Relaxed surfaces of Mo (Im-3m)

Miller indices refer to the conventional cell with roughly a = 3.1 Å. A slab's termination, or an adsorbate's site, needn't be the most stable one. Unless it was free, the lattice is the bulk crystal's, which may come from another functional.

A (110) slab with N added as an adsorbate (Mo24N), relaxed in RPBE with the first 12 atoms held:
25
Lattice="3.6662 5.1848 0 -6.4159 2.5924 0 0 0 21.3153" pbc="T T F"
Mo 0 0 6.133
Mo -3.666 2.592 6.133
Mo -0.917 2.592 6.133
Mo 1.833 2.592 6.133
Mo -1.833 5.185 6.133
Mo 0.917 5.185 6.133
Mo -1.833 1.296 8.277
Mo 0.917 1.296 8.277
Mo -2.75 3.889 8.277
Mo 0 3.889 8.277
Mo 2.75 3.889 8.277
Mo -0.917 6.481 8.277
Mo -4.568 5.177 10.491
Mo 0.926 5.172 10.547
Mo 3.665 5.183 10.538
Mo -3.663 2.601 10.55
Mo -0.903 2.588 10.552
Mo -1.842 5.185 10.557
Mo -2.76 3.889 12.704
Mo 0.022 3.875 12.654
Mo -0.833 6.44 12.702
Mo -1.881 1.329 12.764
Mo -5.493 3.871 12.769
Mo 2.756 3.899 12.763
N -0.396 0.281 13.842

A (110) slab with N added as an adsorbate (Mo24N), relaxed in RPBE with the first 12 atoms held:
25
Lattice="3.6662 5.1848 0 -6.4159 2.5924 0 0 0 21.3153" pbc="T T F"
Mo 0 0 6.133
Mo -3.666 2.592 6.133
Mo -0.917 2.592 6.133
Mo 1.833 2.592 6.133
Mo -1.833 5.185 6.133
Mo 0.917 5.185 6.133
Mo -1.833 1.296 8.277
Mo 0.917 1.296 8.277
Mo -2.75 3.889 8.277
Mo 0 3.889 8.277
Mo 2.75 3.889 8.277
Mo -0.917 6.481 8.277
Mo 0 0 10.521
Mo 1.833 2.592 10.476
Mo -3.668 2.596 10.565
Mo -0.907 2.587 10.563
Mo -1.843 5.19 10.563
Mo 0.919 5.181 10.565
Mo 0.929 1.316 12.746
Mo -2.754 3.877 12.682
Mo 0.005 3.9 12.682
Mo -3.678 6.461 12.746
Mo -1.862 1.299 12.753
Mo -0.887 6.479 12.753
N 0 0 13.835
